Relaxed surfaces of AuSbWO6 (C2)

Miller indices refer to the conventional cell with roughly a = 5.2 Å, b = 9.0 Å, c = 6.6 Å, beta = 116.6°. A slab's termination, or an adsorbate's site, needn't be the most stable one. Unless it was free, the lattice is the bulk crystal's, which may come from another functional.

A (001) slab with H2O added as an adsorbate (8 Au, 2 H, 49 O, 8 Sb and 8 W atoms), relaxed in r2SCAN+U with the first 22 atoms held:
75
Lattice="-10.6128 0 0 -5.3064 -9.3172 0 0 0 25.8827" pbc="T T F"
Au -15.723 -9.197 7.068
Au -10.41 -9.198 7.065
O -11.106 -7.319 7.704
O -5.802 -7.318 7.705
O -8.54 -2.635 7.69
O -3.235 -2.637 7.694
O -11.09 -1.79 7.681
O -5.782 -1.789 7.683
O -13.669 -6.432 7.808
O -8.361 -6.434 7.809
O -10.566 -4.533 7.832
O -5.262 -4.532 7.837
O -13.239 -9.156 7.869
O -7.936 -9.158 7.875
Sb -10.027 -6.12 8.849
W -10.041 -3.012 8.791
W -4.736 -3.012 8.796
W -12.743 -7.62 8.931
W -7.437 -7.622 8.935
Sb -4.722 -6.121 8.851
Sb -7.432 -1.482 8.869
Sb -2.126 -1.485 8.873
O -11.65 -6.472 9.939
O -6.344 -6.474 9.941
O -9.394 -4.553 9.935
O -4.087 -4.553 9.935
O -11.599 -2.749 9.851
O -6.295 -2.746 9.852
O -12.097 -9.219 9.983
O -6.791 -9.221 9.984
O -14.272 -7.411 9.974
O -8.965 -7.41 9.976
O -9.027 -1.867 9.969
O -3.72 -1.869 9.973
Au -8.461 -4.595 11.717
Au -3.115 -4.588 11.695
Au -11.145 -9.259 11.755
Au -5.85 -9.243 11.759
O -15.534 -9.183 13.542
O -10.196 -9.242 13.536
O -13.298 -7.422 13.532
O -10.54 -6.559 13.496
O -5.304 -6.509 13.52
O -12.766 -4.569 13.455
O -7.537 -4.57 13.495
O -5.359 -2.775 13.483
O -10.618 -2.738 13.517
O -7.974 -1.775 13.549
O -2.647 -1.837 13.556
O -7.981 -7.433 13.672
W -12.144 -2.986 14.546
W -6.896 -2.96 14.515
W -14.822 -7.599 14.632
Sb -12.156 -6.154 14.559
Sb -4.281 -1.511 14.616
Sb -9.599 -1.409 14.647
W -9.557 -7.712 14.697
Sb -6.885 -6.13 14.65
O -11.672 -4.514 15.591
O -6.437 -4.467 15.618
O -9.045 -9.245 15.65
O -14.377 -9.123 15.652
O -13.788 -6.398 15.671
O -3.216 -2.79 15.721
O -11.265 -1.768 15.679
O -5.942 -1.792 15.653
O -11.07 -7.321 15.765
O -8.534 -6.466 15.826
O -8.526 -2.626 15.775
O -5.704 -7.177 15.856
Au -9.21 -4.524 16.377
Au -4.014 -4.132 16.998
H -5.271 -6.28 17.326
O -4.913 -5.698 18.048
H -4.224 -6.223 18.475

A (001) slab (8 Au, 48 O, 8 Sb and 8 W atoms), relaxed in r2SCAN+U with the first 22 atoms held:
72
Lattice="-10.6128 0 0 -5.3064 -9.3172 0 0 0 25.8827" pbc="T T F"
Au -15.723 -9.197 7.068
Au -10.41 -9.198 7.065
O -11.106 -7.319 7.704
O -5.802 -7.318 7.705
O -8.54 -2.635 7.69
O -3.235 -2.637 7.694
O -11.09 -1.79 7.681
O -5.782 -1.789 7.683
O -13.669 -6.432 7.808
O -8.361 -6.434 7.809
O -10.566 -4.533 7.832
O -5.262 -4.532 7.837
O -13.239 -9.156 7.869
O -7.936 -9.158 7.875
Sb -10.027 -6.12 8.849
W -10.041 -3.012 8.791
W -4.736 -3.012 8.796
W -12.743 -7.62 8.931
W -7.437 -7.622 8.935
Sb -4.722 -6.121 8.851
Sb -7.432 -1.482 8.869
Sb -2.126 -1.485 8.873
O -11.65 -6.471 9.938
O -6.344 -6.474 9.942
O -9.39 -4.552 9.934
O -4.085 -4.554 9.937
O -11.598 -2.749 9.851
O -6.294 -2.746 9.852
O -12.094 -9.219 9.978
O -6.786 -9.221 9.98
O -14.271 -7.411 9.974
O -8.965 -7.41 9.976
O -9.027 -1.866 9.969
O -3.72 -1.868 9.973
Au -11.093 -9.247 11.721
Au -5.785 -9.248 11.722
Au -8.392 -4.59 11.685
Au -3.087 -4.592 11.687
O -10.46 -6.525 13.436
O -5.153 -6.522 13.437
O -12.702 -4.565 13.433
O -7.396 -4.561 13.433
O -10.524 -2.746 13.431
O -5.219 -2.747 13.432
O -15.404 -9.211 13.474
O -10.097 -9.213 13.472
O -7.84 -1.81 13.469
O -2.533 -1.812 13.465
O -13.187 -7.402 13.555
O -7.88 -7.399 13.552
Sb -12.051 -6.143 14.549
Sb -6.745 -6.139 14.546
W -12.053 -2.963 14.466
W -6.747 -2.96 14.469
W -14.747 -7.666 14.604
W -9.439 -7.668 14.603
Sb -9.465 -1.457 14.565
Sb -4.156 -1.459 14.562
O -11.547 -4.495 15.537
O -6.245 -4.492 15.539
O -14.229 -9.184 15.573
O -8.918 -9.186 15.57
O -11.127 -1.779 15.6
O -5.818 -1.777 15.601
O -10.935 -7.292 15.718
O -5.63 -7.288 15.718
O -13.695 -6.452 15.73
O -8.389 -6.451 15.727
O -3.072 -2.65 15.704
O -8.38 -2.647 15.707
Au -9.079 -4.534 16.314
Au -3.772 -4.536 16.32

A (001) slab with NH3 added as an adsorbate (8 Au, 3 H, 1 N, 48 O, 8 Sb and 8 W atoms), relaxed in r2SCAN+U with the first 22 atoms held:
76
Lattice="-10.6128 0 0 -5.3064 -9.3172 0 0 0 25.8827" pbc="T T F"
Au -15.723 -9.197 7.068
Au -10.41 -9.198 7.065
O -11.106 -7.319 7.704
O -5.802 -7.318 7.705
O -8.54 -2.635 7.69
O -3.235 -2.637 7.694
O -11.09 -1.79 7.681
O -5.782 -1.789 7.683
O -13.669 -6.432 7.808
O -8.361 -6.434 7.809
O -10.566 -4.533 7.832
O -5.262 -4.532 7.837
O -13.239 -9.156 7.869
O -7.936 -9.158 7.875
Sb -10.027 -6.12 8.849
W -10.041 -3.012 8.791
W -4.736 -3.012 8.796
W -12.743 -7.62 8.931
W -7.437 -7.622 8.935
Sb -4.722 -6.121 8.851
Sb -7.432 -1.482 8.869
Sb -2.126 -1.485 8.873
O -11.65 -6.472 9.939
O -6.344 -6.473 9.941
O -9.392 -4.553 9.933
O -4.085 -4.553 9.934
O -11.599 -2.749 9.851
O -6.295 -2.747 9.852
O -12.094 -9.219 9.981
O -6.785 -9.221 9.983
O -14.271 -7.411 9.973
O -8.965 -7.41 9.976
O -9.027 -1.867 9.969
O -3.72 -1.868 9.973
Au -11.121 -9.257 11.742
Au -5.802 -9.243 11.739
Au -8.427 -4.591 11.699
Au -3.092 -4.58 11.682
O -12.72 -4.552 13.429
O -15.452 -9.186 13.508
O -10.152 -9.235 13.513
O -13.248 -7.406 13.513
O -10.502 -6.543 13.466
O -5.237 -6.512 13.483
O -7.47 -4.566 13.462
O -5.285 -2.765 13.462
O -10.551 -2.737 13.484
O -7.899 -1.794 13.52
O -2.581 -1.817 13.527
O -7.945 -7.421 13.622
Sb -12.121 -6.141 14.536
W -12.081 -2.973 14.509
W -6.814 -2.968 14.494
W -14.774 -7.6 14.634
Sb -6.822 -6.141 14.598
Sb -4.211 -1.493 14.597
Sb -9.522 -1.41 14.611
W -9.516 -7.695 14.653
O -8.991 -9.221 15.622
O -14.298 -9.129 15.625
O -11.623 -4.502 15.562
O -6.346 -4.486 15.575
O -11.187 -1.765 15.646
O -5.869 -1.797 15.637
O -11.022 -7.303 15.736
O -13.755 -6.379 15.657
O -3.137 -2.762 15.697
O -5.679 -7.231 15.797
O -8.476 -6.463 15.788
O -8.449 -2.61 15.763
Au -9.122 -4.517 16.287
Au -3.906 -4.041 17.067
H -5.129 -6.19 17.517
N -4.762 -5.508 18.191
H -4.093 -5.981 18.788
H -5.529 -5.174 18.762
